Relaxed point defects in O5La2Y2Se (P-3m1)

Each is one defect in a periodic cell, named by the atoms that it adds and removes. Nearby atoms may have rearranged, and its site needn't be the most stable one. Unless it was free, the lattice is the bulk crystal's, which may come from another functional.

Se in place of one La atom (La13O35Se8Y14, charge -4, atomic moments summing to 0.7 μB), loosely relaxed in r2SCAN:
70
Lattice="-7.7689 -6.7281 0 -9.7111 3.364 0 0 0 -12.9575" pbc="T T T"
La -13.627 -1.149 -11.468
La -9.635 -1.224 -11.441
La -5.684 -1.081 -11.376
La -7.883 2.339 -11.447
La -11.652 -4.525 -11.34
La -1.944 -1.059 -11.332
Se -8.65 -4.912 -11.011
O -3.787 -2.348 -10.764
O -11.651 -2.211 -10.75
O -9.718 1.052 -10.75
O -5.95 1.209 -10.826
O -7.654 -1.957 -10.711
O -15.33 -2.322 -10.649
O -3.571 0.207 -9.995
O -9.689 -1.147 -8.975
O -13.558 -1.039 -8.953
O -7.746 2.212 -8.963
O -11.701 -4.259 -8.921
O -5.796 -1.151 -8.947
O -1.732 -1.203 -8.917
O -7.753 -4.509 -8.805
Y -5.705 1.1 -8.569
Y -9.812 -5.653 -8.494
Y -7.737 -2.262 -8.538
Y -15.493 -2.243 -8.49
Y -11.657 -2.136 -8.451
Y -3.803 -2.127 -8.524
Y -9.605 1.076 -8.454
Se -13.583 -3.358 -6.472
Se -9.689 -3.359 -6.47
Se -17.459 -3.348 -6.46
Se -5.779 -3.339 -6.485
Se -11.619 0.038 -6.451
Se -7.695 -0.014 -6.483
Se -3.853 0.024 -6.461
Y -11.612 -4.463 -4.502
Y -7.733 -4.46 -4.5
Y -13.579 -1.109 -4.521
Y -9.66 -1.12 -4.521
Y -5.795 -1.117 -4.494
Y -1.889 -1.081 -4.498
Y -7.736 2.264 -4.523
O -9.666 -5.558 -3.964
O -15.534 -2.224 -3.97
O -11.626 -2.233 -4.006
O -7.708 -2.244 -3.961
O -3.845 -2.221 -3.999
O -9.67 1.135 -4.005
O -5.786 1.128 -3.994
O -11.627 -4.502 -2.27
O -13.605 -1.117 -2.309
O -9.645 -1.135 -2.323
O -5.794 -1.082 -2.262
O -1.904 -1.049 -2.287
O -7.696 2.27 -2.304
O -7.73 -4.459 -2.225
La -11.619 -2.214 -1.554
La -9.648 -5.553 -1.45
La -15.532 -2.225 -1.482
La -3.834 -2.248 -1.539
La -9.682 1.12 -1.546
La -5.812 1.143 -1.533
La -7.726 -2.234 -1.442
O -9.88 -3.143 -0.275
O -9.602 3.096 -0.254
O -5.538 -3.217 -0.175
O -11.625 0.009 -0.154
O -7.75 -0.013 -0.155
O -13.623 -3.342 -0.086
O -3.778 0.08 -0.051

Se in place of one Y atom (La14O35Se8Y13, charge +1), loosely relaxed in r2SCAN:
70
Lattice="-7.7689 -6.7281 0 -9.7111 3.364 0 0 0 -12.9575" pbc="T T T"
O -5.65 -3.226 -12.854
O -11.653 0.002 -12.929
O -9.683 3.145 -12.855
O -9.915 -3.283 -12.847
La -7.77 -4.487 -11.64
La -11.662 -4.471 -11.452
La -9.748 -1.192 -11.486
La -13.642 -1.054 -11.487
La -5.807 -1.125 -11.452
La -1.866 -1.121 -11.487
La -7.779 2.224 -11.455
O -9.678 -5.585 -10.788
O -7.763 -2.285 -10.79
O -15.576 -2.23 -10.79
O -11.747 -2.213 -10.719
O -3.814 -2.178 -10.717
O -9.689 1.027 -10.718
O -5.825 1.12 -10.671
O -7.769 -4.49 -8.957
O -11.598 -4.446 -8.977
O -9.737 -1.232 -8.995
O -5.82 -1.188 -8.975
O -1.84 -1.091 -8.993
O -13.677 -1.049 -8.992
O -7.83 2.265 -8.98
Y -9.709 -5.601 -8.567
Y -15.547 -2.252 -8.568
Y -7.763 -2.253 -8.569
Y -11.758 -2.21 -8.532
Y -3.803 -2.175 -8.531
Y -9.694 1.009 -8.531
Y -5.83 1.122 -8.438
Se -13.563 -3.354 -6.529
Se -11.656 -0.003 -6.521
Se -7.797 0.016 -6.53
Se -3.89 -0.032 -6.531
Se -7.764 -6.583 -6.361
Se -9.559 -3.45 -6.358
Se -5.98 -3.447 -6.36
Se -7.768 -4.495 -5.214
Y -11.681 -4.501 -4.461
Y -13.557 -1.156 -4.453
Y -5.826 -1.079 -4.458
Y -1.991 -1.133 -4.453
Y -7.733 2.224 -4.459
Y -9.694 -1.067 -4.447
O -3.896 -2.26 -3.981
O -11.63 -2.241 -3.98
O -9.722 1.138 -3.979
O -5.821 1.123 -3.96
O -9.886 -5.701 -3.943
O -15.357 -2.353 -3.938
O -7.76 -2.021 -3.928
O -11.685 -4.453 -2.221
O -13.579 -1.097 -2.203
O -9.74 -1.12 -2.196
O -5.78 -1.103 -2.216
O -1.926 -1.145 -2.204
O -7.773 2.197 -2.22
La -9.76 -5.615 -1.584
La -15.501 -2.281 -1.584
La -7.751 -2.191 -1.582
La -11.662 -2.239 -1.509
La -3.872 -2.233 -1.509
La -9.704 1.111 -1.506
La -5.82 1.122 -1.489
O -7.768 -4.484 -1.435
O -13.637 -3.381 -0.019
O -7.727 -0.026 -0.014
O -3.876 0.049 -0.02

Se in place of one Y atom (La14O35Se8Y13, charge -1), loosely relaxed in r2SCAN:
70
Lattice="-7.7689 -6.7281 0 -9.7111 3.364 0 0 0 -12.9575" pbc="T T T"
O -9.824 -3.385 -12.904
O -5.735 -3.302 -12.888
O -11.673 0.024 -12.933
O -3.848 0.056 -12.948
O -9.74 3.288 -12.907
La -7.765 -4.464 -11.492
La -9.721 -1.151 -11.469
La -11.669 -4.473 -11.44
La -13.6 -1.069 -11.443
La -5.839 -1.121 -11.436
La -1.926 -1.103 -11.406
La -7.798 2.257 -11.441
O -15.537 -2.221 -10.768
O -9.707 -5.576 -10.745
O -7.772 -2.251 -10.746
O -11.673 -2.231 -10.743
O -3.87 -2.196 -10.705
O -9.71 1.089 -10.747
O -5.873 1.14 -10.739
O -11.676 -4.488 -9.03
O -7.764 -4.485 -9.041
O -13.601 -1.092 -9.029
O -9.717 -1.12 -9.041
O -5.84 -1.093 -9.02
O -1.877 -1.073 -8.968
O -7.839 2.293 -8.991
Y -9.73 -5.546 -8.475
Y -15.522 -2.174 -8.482
Y -11.657 -2.246 -8.464
Y -9.716 1.066 -8.502
Y -5.856 1.135 -8.471
Y -7.769 -2.259 -8.442
Y -3.905 -2.221 -8.432
Se -13.623 -3.364 -6.542
Se -9.739 -3.33 -6.536
Se -5.819 -3.333 -6.518
Se -11.65 0.013 -6.521
Se -7.78 0.027 -6.543
Se -3.871 0.021 -6.502
Se -7.784 -6.639 -6.418
Y -11.691 -4.422 -4.579
Y -1.951 -1.216 -4.494
Y -13.611 -1.114 -4.545
Y -9.705 -1.148 -4.525
Y -5.825 -1.115 -4.529
Y -7.771 2.173 -4.477
Se -7.906 -5.472 -4.296
O -9.796 -5.623 -4.03
O -3.862 -2.26 -3.967
O -11.694 -2.242 -3.988
O -9.743 1.048 -3.97
O -5.819 1.133 -3.984
O -15.286 -2.401 -3.944
O -7.758 -1.81 -3.874
O -11.632 -4.502 -2.282
O -13.601 -1.101 -2.215
O -9.794 -1.147 -2.176
O -5.74 -1.104 -2.202
O -1.944 -1.11 -2.231
O -7.785 2.173 -2.205
O -7.777 -4.477 -1.94
La -15.521 -2.277 -1.577
La -7.756 -2.188 -1.619
La -9.727 -5.605 -1.474
La -11.689 -2.273 -1.546
La -3.867 -2.253 -1.514
La -9.733 1.094 -1.527
La -5.807 1.117 -1.543
O -13.614 -3.385 -0.05
O -7.77 -0.025 -0.016

Se in place of one Y atom (La14O35Se8Y13, charge -3), loosely relaxed in r2SCAN:
70
Lattice="-7.7689 -6.7281 0 -9.7111 3.364 0 0 0 -12.9575" pbc="T T T"
O -10.064 -3.222 -12.858
O -5.515 -3.181 -12.853
O -11.68 -0.001 -12.929
O -9.706 3.092 -12.919
La -7.771 -4.458 -11.53
La -9.768 -1.17 -11.455
La -5.803 -1.147 -11.462
La -7.787 2.231 -11.478
La -11.653 -4.463 -11.448
La -13.617 -1.072 -11.427
La -1.921 -1.129 -11.442
O -9.682 -5.586 -10.78
O -15.577 -2.238 -10.798
O -7.771 -2.247 -10.796
O -9.7 1.076 -10.751
O -5.829 1.109 -10.801
O -11.709 -2.235 -10.687
O -3.868 -2.215 -10.69
O -1.95 -1.126 -9.053
O -7.724 2.231 -9.09
O -11.662 -4.51 -9.036
O -7.768 -4.461 -9.02
O -9.716 -1.178 -9.037
O -13.634 -1.115 -9.012
O -5.847 -1.113 -9.04
Y -9.677 -5.607 -8.47
Y -7.778 -2.274 -8.454
Y -15.577 -2.233 -8.476
Y -9.707 1.091 -8.514
Y -5.831 1.113 -8.513
Y -11.662 -2.267 -8.441
Y -3.909 -2.247 -8.442
Se -9.701 3.232 -6.737
Se -7.756 0 -6.562
Se -13.63 -3.371 -6.534
Se -9.727 -3.368 -6.517
Se -5.838 -3.351 -6.51
Se -11.654 -0.001 -6.532
Se -3.871 0.022 -6.523
Y -11.683 -4.429 -4.56
Y -13.615 -1.068 -4.554
Y -5.816 -1.099 -4.553
Y -1.87 -1.099 -4.551
Y -7.847 2.254 -4.554
Y -9.7 -1.151 -4.548
O -11.706 -2.224 -4.009
O -3.835 -2.218 -4.012
O -9.719 1.044 -4.024
O -5.835 1.153 -4.009
O -9.899 -5.658 -3.917
Se -7.815 -5.459 -3.922
O -15.349 -2.329 -3.918
O -7.749 -1.826 -3.876
O -11.661 -4.454 -2.259
O -13.643 -1.07 -2.25
O -7.77 2.203 -2.256
O -9.8 -1.148 -2.224
O -5.737 -1.084 -2.235
O -1.915 -1.124 -2.248
La -15.572 -2.248 -1.56
La -7.761 -2.126 -1.614
La -9.71 1.12 -1.57
La -5.818 1.146 -1.584
La -9.701 -5.596 -1.531
La -11.72 -2.23 -1.545
La -3.846 -2.219 -1.545
O -7.773 -4.355 -0.975
O -13.672 -3.357 -0.073
O -7.758 -0.047 -0.104
O -3.797 0.047 -0.034

Se in place of one Y atom (La14O35Se8Y13, charge -5), loosely relaxed in r2SCAN:
70
Lattice="-7.7689 -6.7281 0 -9.7111 3.364 0 0 0 -12.9575" pbc="T T T"
O -5.51 -3.149 -12.853
O -11.645 -0.003 -12.909
O -10.059 -3.191 -12.844
O -9.687 2.981 -12.848
La -11.653 -4.46 -11.497
La -7.772 -4.489 -11.509
La -9.735 -1.164 -11.458
La -13.622 -1.081 -11.461
La -5.815 -1.135 -11.497
La -1.894 -1.121 -11.461
La -7.786 2.234 -11.501
O -9.694 -5.595 -10.773
O -7.767 -2.268 -10.773
O -15.559 -2.232 -10.773
O -5.824 1.119 -10.791
O -11.7 -2.22 -10.707
O -3.846 -2.209 -10.714
O -9.7 1.073 -10.712
O -11.643 -4.498 -9.076
O -5.847 -1.126 -9.075
O -7.759 2.262 -9.079
O -7.767 -4.485 -8.98
O -9.705 -1.158 -9.039
O -13.633 -1.104 -9.041
O -1.911 -1.099 -9.042
Y -5.828 1.12 -8.551
Y -9.686 -5.595 -8.465
Y -11.656 -2.259 -8.48
Y -7.774 -2.274 -8.462
Y -15.562 -2.227 -8.461
Y -3.9 -2.236 -8.483
Y -9.696 1.127 -8.482
Se -13.597 -3.388 -6.624
Se -9.767 -3.339 -6.553
Se -11.649 -0.001 -6.568
Se -7.745 0.004 -6.627
Se -3.898 0.015 -6.627
Se -9.705 3.307 -6.554
Se -5.787 -3.331 -6.545
Y -13.588 -1.122 -4.552
Y -5.74 -1.078 -4.557
Y -7.774 2.159 -4.555
Y -11.723 -4.433 -4.548
Y -9.705 -1.121 -4.55
Y -1.943 -1.126 -4.546
O -3.812 -2.259 -4.011
O -11.675 -2.172 -4.013
O -9.742 1.068 -4.011
O -5.828 1.125 -4.029
O -14.852 -2.682 -3.884
O -7.718 -1.446 -3.894
O -2.688 0.736 -3.874
Se -7.781 -4.506 -3.702
O -11.729 -4.386 -2.219
O -9.772 -1.199 -2.202
O -1.836 -1.151 -2.198
O -5.707 -1.105 -2.225
O -13.629 -1.023 -2.192
O -7.808 2.136 -2.214
La -9.711 -5.572 -1.707
La -15.58 -2.256 -1.719
La -7.733 -2.282 -1.729
La -5.821 1.117 -1.584
La -11.722 -2.209 -1.539
La -3.818 -2.191 -1.535
La -9.691 1.042 -1.538
O -7.773 -4.484 -0.805
O -13.624 -3.366 -0.006
O -7.731 -0.026 -0.022
O -3.872 0.044 -0.04

Se in place of one Y atom (La14O35Se8Y13, charge -2, atomic moments summing to 0.7 μB), loosely relaxed in r2SCAN:
70
Lattice="-7.7689 -6.7281 0 -9.7111 3.364 0 0 0 -12.9575" pbc="T T T"
O -10.026 -3.242 -12.856
O -11.682 0.004 -12.934
O -9.706 3.1 -12.916
O -5.55 -3.192 -12.841
La -7.769 -4.454 -11.57
La -11.657 -4.458 -11.45
La -9.763 -1.168 -11.457
La -7.796 2.244 -11.458
La -13.612 -1.055 -11.427
La -5.808 -1.135 -11.446
La -1.906 -1.115 -11.425
O -9.681 -5.57 -10.789
O -7.771 -2.257 -10.796
O -15.574 -2.221 -10.802
O -5.848 1.128 -10.779
O -11.704 -2.231 -10.692
O -3.851 -2.189 -10.679
O -9.701 1.076 -10.732
O -11.664 -4.504 -9.037
O -7.769 -4.472 -9.034
O -13.631 -1.098 -9.014
O -9.714 -1.148 -9.032
O -5.851 -1.104 -9.035
O -1.894 -1.084 -9.005
O -7.781 2.268 -9.039
Y -9.699 -5.566 -8.484
Y -7.776 -2.275 -8.46
Y -15.557 -2.193 -8.489
Y -9.704 1.082 -8.498
Y -5.845 1.126 -8.5
Y -11.663 -2.258 -8.446
Y -3.903 -2.225 -8.432
Se -7.764 0.004 -6.553
Se -9.711 3.328 -6.572
Se -13.634 -3.367 -6.533
Se -9.728 -3.355 -6.527
Se -5.832 -3.341 -6.519
Se -11.651 0.004 -6.529
Se -3.878 0.027 -6.523
Y -11.677 -4.433 -4.573
Y -13.617 -1.085 -4.564
Y -9.701 -1.161 -4.538
Y -1.915 -1.154 -4.525
Y -5.818 -1.116 -4.544
Y -7.802 2.185 -4.529
Se -7.8 -5.458 -4.073
O -9.869 -5.659 -3.971
O -15.386 -2.335 -3.968
O -11.707 -2.231 -4.009
O -3.846 -2.242 -4.003
O -9.722 1.04 -4.009
O -5.824 1.135 -4.001
O -7.751 -1.841 -3.868
O -11.648 -4.47 -2.271
O -13.653 -1.099 -2.259
O -7.767 2.193 -2.258
O -9.8 -1.155 -2.214
O -5.731 -1.094 -2.226
O -1.922 -1.132 -2.249
La -15.543 -2.284 -1.561
La -7.759 -2.129 -1.607
La -9.712 1.1 -1.554
La -5.806 1.131 -1.568
La -9.73 -5.622 -1.539
La -11.714 -2.245 -1.549
La -3.854 -2.246 -1.533
O -7.77 -4.405 -1.134
O -13.674 -3.358 -0.083
O -7.76 -0.039 -0.097
O -3.799 0.055 -0.043

Se in place of one Y atom (La14O35Se8Y13, charge -4, atomic moments summing to 0.7 μB), loosely relaxed in r2SCAN:
70
Lattice="-7.7689 -6.7281 0 -9.7111 3.364 0 0 0 -12.9575" pbc="T T T"
O -11.65 -0.003 -12.903
O -10.016 -3.218 -12.84
O -5.55 -3.172 -12.844
O -9.686 3.029 -12.843
La -7.769 -4.484 -11.598
La -11.643 -4.466 -11.48
La -5.819 -1.142 -11.482
La -7.788 2.245 -11.482
La -9.74 -1.166 -11.448
La -13.62 -1.076 -11.45
La -1.888 -1.128 -11.447
O -9.674 -5.588 -10.795
O -7.769 -2.284 -10.792
O -15.574 -2.22 -10.794
O -5.825 1.12 -10.79
O -11.704 -2.23 -10.706
O -3.848 -2.204 -10.711
O -9.691 1.072 -10.708
O -11.626 -4.502 -9.069
O -5.852 -1.135 -9.071
O -7.764 2.274 -9.069
O -7.768 -4.486 -9.024
O -9.702 -1.164 -9.033
O -13.636 -1.107 -9.036
O -1.904 -1.091 -9.036
Y -9.674 -5.592 -8.474
Y -11.652 -2.264 -8.47
Y -7.774 -2.285 -8.472
Y -15.57 -2.22 -8.472
Y -3.903 -2.237 -8.474
Y -9.694 1.132 -8.47
Y -5.826 1.119 -8.541
Se -13.6 -3.386 -6.623
Se -11.65 -0.001 -6.57
Se -7.742 -0.001 -6.626
Se -3.894 0.018 -6.626
Se -9.731 -3.363 -6.516
Se -5.807 -3.345 -6.523
Se -9.705 3.349 -6.516
Y -11.731 -4.435 -4.554
Y -13.57 -1.129 -4.555
Y -9.712 -1.101 -4.553
Y -5.737 -1.073 -4.56
Y -1.959 -1.142 -4.551
Y -7.771 2.15 -4.557
O -3.825 -2.268 -4.006
O -11.664 -2.181 -4.006
O -9.749 1.08 -4.004
O -5.827 1.124 -4.024
O -14.864 -2.674 -3.875
O -7.721 -1.444 -3.877
O -2.676 0.739 -3.868
Se -7.792 -4.496 -3.636
O -11.736 -4.385 -2.218
O -9.781 -1.177 -2.202
O -1.857 -1.167 -2.197
O -5.698 -1.097 -2.222
O -13.607 -1.03 -2.196
O -7.81 2.124 -2.219
La -9.794 -5.62 -1.682
La -15.491 -2.308 -1.686
La -7.733 -2.171 -1.689
La -5.824 1.12 -1.575
La -11.708 -2.213 -1.532
La -3.833 -2.207 -1.529
La -9.7 1.057 -1.528
O -7.769 -4.485 -1.033
O -3.848 0.06 -0.053
O -13.659 -3.358 -0.04
O -7.732 -0.059 -0.047

La in place of one O atom (La15O34Se7Y14, charge +1, atomic moments summing to 1.2 μB), loosely relaxed in r2SCAN:
70
Lattice="-7.7689 -6.7281 0 -9.7111 3.364 0 0 0 -12.9575" pbc="T T T"
O -9.729 -3.347 -12.952
O -9.72 3.338 -12.953
O -5.809 -3.364 -12.942
La -11.687 -4.452 -11.496
La -13.583 -1.109 -11.503
La -9.747 -1.097 -11.515
La -5.775 -1.106 -11.503
La -1.941 -1.143 -11.505
La -7.782 2.204 -11.493
La -7.771 -4.476 -11.372
O -9.767 -5.627 -10.813
O -15.499 -2.278 -10.803
O -3.887 -2.264 -10.786
O -11.637 -2.237 -10.791
O -7.764 -2.162 -10.836
O -9.726 1.147 -10.779
O -5.828 1.123 -10.805
O -11.753 -4.478 -9.054
O -13.5 -1.161 -9.063
O -2.026 -1.178 -9.059
O -9.738 -1.006 -9.074
O -5.768 -1.036 -9.058
O -7.73 2.168 -9.048
Y -7.765 -1.884 -8.652
Y -10.008 -5.761 -8.616
Y -15.258 -2.414 -8.601
Y -3.906 -2.303 -8.515
Y -11.596 -2.225 -8.52
Y -5.83 1.126 -8.461
Y -9.757 1.178 -8.51
La -7.783 -4.432 -7.364
Se -13.594 -3.374 -6.452
Se -11.649 0.007 -6.479
Se -7.77 -0.005 -6.458
Se -3.892 -0.004 -6.457
Se -5.57 -3.267 -6.382
Se -9.973 -3.238 -6.384
Se -9.693 3.147 -6.385
Y -9.709 -1.093 -4.457
Y -5.835 -1.113 -4.454
Y -1.968 -1.143 -4.46
Y -7.743 2.234 -4.452
Y -11.67 -4.514 -4.443
Y -13.556 -1.147 -4.445
Y -7.764 -4.504 -4.237
O -9.692 -5.606 -3.905
O -11.65 -2.25 -3.914
O -7.771 -2.28 -3.916
O -15.549 -2.237 -3.897
O -3.88 -2.249 -3.919
O -9.707 1.121 -3.926
O -5.828 1.107 -3.925
O -11.651 -4.504 -2.191
O -13.591 -1.132 -2.186
O -9.702 -1.119 -2.198
O -5.841 -1.131 -2.198
O -1.95 -1.122 -2.198
O -7.759 2.25 -2.2
O -7.768 -4.491 -2.089
La -11.643 -2.255 -1.523
La -7.774 -2.227 -1.451
La -3.888 -2.248 -1.528
La -9.705 1.129 -1.53
La -5.831 1.113 -1.508
La -9.726 -5.626 -1.447
La -15.515 -2.255 -1.445
O -13.585 -3.368 -0.034
O -11.648 0.001 -0.003
O -7.779 0.023 -0.046
O -3.89 -0.018 -0.032

La in place of one O atom (La15O34Se7Y14, charge +3), loosely relaxed in r2SCAN:
70
Lattice="-7.7689 -6.7281 0 -9.7111 3.364 0 0 0 -12.9575" pbc="T T T"
O -5.784 -3.366 -12.925
O -9.742 -3.337 -12.935
O -9.725 3.327 -12.918
La -11.688 -4.45 -11.491
La -7.774 -4.478 -11.543
La -13.606 -1.092 -11.509
La -9.754 -1.11 -11.536
La -5.769 -1.101 -11.516
La -1.913 -1.127 -11.507
La -7.785 2.213 -11.479
O -9.702 -5.574 -10.753
O -11.665 -2.227 -10.797
O -7.754 -2.228 -10.817
O -3.863 -2.239 -10.791
O -9.716 1.123 -10.772
O -5.833 1.125 -10.798
O -15.575 -2.239 -10.74
O -11.738 -4.471 -9.058
O -13.561 -1.123 -9.072
O -9.73 -1.066 -9.094
O -5.777 -1.056 -9.073
O -1.963 -1.13 -9.062
O -7.739 2.185 -9.036
Y -7.752 -1.877 -8.685
Y -10.017 -5.738 -8.589
Y -15.265 -2.414 -8.571
Y -11.675 -2.186 -8.564
Y -3.834 -2.24 -8.556
Y -9.741 1.107 -8.533
Y -5.828 1.126 -8.472
La -7.805 -4.322 -6.943
Se -13.618 -3.38 -6.459
Se -10.13 -3.209 -6.485
Se -5.441 -3.229 -6.487
Se -11.635 0.021 -6.51
Se -7.768 -0.045 -6.478
Se -3.889 0.001 -6.469
Se -9.686 3.139 -6.514
Y -13.534 -1.162 -4.459
Y -1.98 -1.157 -4.481
Y -9.715 -1.091 -4.483
Y -5.824 -1.123 -4.467
Y -7.74 2.214 -4.464
Y -11.687 -4.524 -4.446
Y -7.756 -4.551 -3.99
O -9.713 1.137 -3.968
O -9.68 -5.601 -3.907
O -11.633 -2.259 -3.938
O -7.766 -2.345 -3.949
O -3.884 -2.266 -3.947
O -15.554 -2.245 -3.895
O -5.836 1.094 -3.945
O -11.667 -4.505 -2.2
O -13.574 -1.148 -2.206
O -9.691 -1.109 -2.233
O -5.836 -1.138 -2.216
O -1.962 -1.128 -2.221
O -7.761 2.235 -2.214
O -7.767 -4.505 -1.904
La -11.623 -2.253 -1.533
La -3.887 -2.271 -1.538
La -9.717 1.135 -1.546
La -5.838 1.105 -1.514
La -9.791 -5.662 -1.432
La -15.449 -2.296 -1.427
La -7.771 -2.174 -1.447
O -13.613 -3.359 -0.016
O -11.642 0.004 -0.01
O -7.776 -0.006 -0.044
O -3.873 -0.001 -0.022

La in place of one O atom (La15O34Se7Y14, charge +5), loosely relaxed in r2SCAN:
70
Lattice="-7.7689 -6.7281 0 -9.7111 3.364 0 0 0 -12.9575" pbc="T T T"
O -5.797 -3.398 -12.951
O -9.696 -3.32 -12.956
O -13.696 -3.264 -12.851
O -7.809 -0.139 -12.863
O -11.65 0.001 -12.858
O -3.75 0.04 -12.853
La -7.77 -4.483 -12.263
La -11.593 -4.505 -11.393
La -13.577 -1.154 -11.401
La -5.878 -1.17 -11.388
La -9.688 -1.084 -11.393
La -1.987 -1.119 -11.4
La -7.784 2.306 -11.393
O -5.83 1.119 -10.802
O -11.574 -2.274 -10.713
O -3.953 -2.293 -10.711
O -9.723 1.209 -10.709
O -9.392 -5.434 -10.435
O -7.782 -2.603 -10.433
O -15.845 -2.051 -10.429
La -7.768 -4.484 -9.201
O -11.713 -4.543 -8.99
O -13.478 -1.239 -8.973
O -2.106 -1.164 -8.973
O -9.672 -0.958 -8.969
O -5.846 -1.044 -8.985
O -7.687 2.225 -8.988
Y -3.944 -2.368 -8.461
Y -11.518 -2.229 -8.464
Y -5.828 1.121 -8.508
Y -9.795 1.232 -8.461
Y -15.032 -2.521 -8.138
Y -7.78 -1.664 -8.147
Y -2.44 0.825 -8.146
Se -7.788 -6.587 -6.666
Se -9.585 -3.417 -6.662
Se -5.936 -3.441 -6.663
Se -11.656 -0.002 -6.48
Se -13.358 -3.473 -6.368
Se -4.088 -0.141 -6.364
Se -7.792 0.236 -6.368
Y -7.767 -4.484 -4.47
Y -1.967 -1.172 -4.51
Y -13.538 -1.118 -4.513
Y -9.745 -1.072 -4.511
Y -11.646 -4.517 -4.409
Y -5.855 -1.114 -4.412
Y -7.748 2.262 -4.414
O -9.688 -5.619 -4.007
O -11.594 -2.277 -3.973
O -7.793 -2.253 -4.01
O -3.942 -2.281 -3.972
O -15.536 -2.219 -4.01
O -9.715 1.191 -3.972
O -5.827 1.12 -3.872
O -1.988 -1.171 -2.262
O -13.533 -1.138 -2.264
O -9.734 -1.059 -2.265
O -11.677 -4.483 -2.165
O -5.812 -1.106 -2.167
O -7.76 2.223 -2.17
O -7.77 -4.484 -2.106
La -9.78 -5.689 -1.625
La -15.434 -2.264 -1.626
La -7.807 -2.141 -1.629
La -3.887 -2.292 -1.508
La -11.614 -2.223 -1.512
La -9.746 1.147 -1.511
La -5.83 1.12 -1.437
O -0.041 -0.007 0

La in place of one O atom (La15O34Se7Y14, charge -1), loosely relaxed in r2SCAN:
70
Lattice="-7.7689 -6.7281 0 -9.7111 3.364 0 0 0 -12.9575" pbc="T T T"
La -11.685 -4.446 -11.482
La -1.945 -1.151 -11.483
La -13.576 -1.106 -11.479
La -9.748 -1.102 -11.486
La -5.775 -1.117 -11.48
La -7.786 2.198 -11.482
La -7.771 -4.478 -11.252
O -9.809 -5.656 -10.872
O -15.454 -2.304 -10.87
O -7.77 -2.125 -10.88
O -3.889 -2.266 -10.779
O -11.637 -2.237 -10.783
O -9.731 1.145 -10.778
O -5.826 1.119 -10.816
O -9.743 -0.969 -9.054
O -11.768 -4.482 -9.047
O -13.462 -1.175 -9.048
O -2.06 -1.205 -9.047
O -5.762 -1.022 -9.045
O -7.71 2.145 -9.046
Y -9.955 -5.743 -8.623
Y -15.299 -2.391 -8.616
Y -7.783 -1.942 -8.634
Y -11.552 -2.251 -8.494
Y -3.953 -2.334 -8.488
Y -5.826 1.119 -8.454
Y -9.765 1.234 -8.496
La -7.769 -4.466 -7.58
Se -11.653 0.005 -6.46
Se -13.59 -3.365 -6.446
Se -7.772 0.002 -6.445
Se -3.888 -0.006 -6.446
Se -9.905 -3.255 -6.334
Se -5.629 -3.272 -6.326
Se -9.702 3.165 -6.328
Y -11.66 -4.507 -4.452
Y -9.708 -1.098 -4.456
Y -5.837 -1.11 -4.457
Y -1.961 -1.132 -4.456
Y -7.746 2.246 -4.455
Y -13.569 -1.136 -4.449
Y -7.765 -4.489 -4.33
O -9.699 -5.606 -3.897
O -7.774 -2.26 -3.901
O -15.544 -2.236 -3.892
O -11.66 -2.248 -3.907
O -3.878 -2.24 -3.907
O -9.705 1.116 -3.911
O -5.824 1.115 -3.919
O -11.643 -4.506 -2.196
O -13.601 -1.129 -2.188
O -9.703 -1.127 -2.194
O -5.849 -1.127 -2.201
O -1.944 -1.115 -2.193
O -7.755 2.258 -2.201
O -7.769 -4.486 -2.134
La -11.649 -2.256 -1.518
La -3.893 -2.241 -1.518
La -9.7 1.129 -1.521
La -5.826 1.116 -1.503
La -9.708 -5.615 -1.44
La -15.533 -2.242 -1.439
La -7.774 -2.242 -1.441
O -13.565 -3.374 -0.056
O -7.781 0.035 -0.063
O -3.908 -0.032 -0.06
O -9.77 -3.327 -0.024
O -5.768 -3.333 -0.021
O -11.653 -0.001 -0.012
O -9.714 3.292 -0.032

La in place of one O atom (La15O34Se7Y14, charge -3), loosely relaxed in r2SCAN:
70
Lattice="-7.7689 -6.7281 0 -9.7111 3.364 0 0 0 -12.9575" pbc="T T T"
La -5.78 -1.169 -11.475
La -9.732 -1.064 -11.485
La -1.954 -1.142 -11.488
La -11.747 -4.419 -11.413
La -13.559 -1.17 -11.431
La -7.728 2.216 -11.433
La -7.815 -4.457 -11.238
O -15.561 -2.246 -10.968
O -9.819 -5.66 -10.892
O -7.796 -2.115 -10.877
O -5.827 1.015 -10.858
O -3.881 -2.268 -10.815
O -11.552 -2.207 -10.791
O -9.751 1.162 -10.809
O -2.071 -1.217 -9.056
O -9.752 -0.977 -9.051
O -11.626 -4.566 -9.022
O -13.431 -1.026 -9.033
O -5.785 -1.002 -9.04
O -7.825 2.021 -9.035
Y -15.125 -2.487 -8.754
Y -9.882 -5.773 -8.602
Y -7.806 -1.935 -8.611
Y -11.653 -2.335 -8.531
Y -3.985 -2.281 -8.494
Y -9.805 1.192 -8.501
Y -5.824 1.215 -8.513
La -7.671 -4.495 -7.606
Se -13.589 -3.365 -6.419
Se -11.661 -0.001 -6.417
Se -7.758 0.011 -6.407
Se -3.887 0.01 -6.422
Se -9.859 -3.255 -6.335
Se -5.609 -3.244 -6.29
Se -9.719 3.149 -6.319
Y -11.651 -4.49 -4.452
Y -9.706 -1.093 -4.456
Y -13.573 -1.133 -4.432
Y -5.835 -1.098 -4.443
Y -1.964 -1.13 -4.438
Y -7.745 2.254 -4.443
Y -7.778 -4.481 -4.343
O -9.7 -5.606 -3.882
O -7.772 -2.255 -3.886
O -15.558 -2.23 -3.882
O -11.663 -2.249 -3.896
O -3.88 -2.238 -3.88
O -9.705 1.127 -3.891
O -5.823 1.125 -3.902
O -11.644 -4.503 -2.198
O -13.608 -1.135 -2.178
O -9.707 -1.117 -2.201
O -5.849 -1.12 -2.197
O -1.949 -1.114 -2.183
O -7.749 2.267 -2.193
O -7.779 -4.482 -2.137
La -11.643 -2.256 -1.499
La -3.899 -2.249 -1.493
La -9.696 1.145 -1.501
La -5.823 1.118 -1.482
La -9.718 -5.61 -1.418
La -15.551 -2.232 -1.412
La -7.781 -2.237 -1.441
O -13.558 -3.377 -0.069
O -9.787 -3.305 -0.071
O -5.78 -3.319 -0.074
O -7.776 0.034 -0.098
O -3.912 -0.043 -0.095
O -9.739 3.28 -0.095
O -11.651 -0.008 -0.033
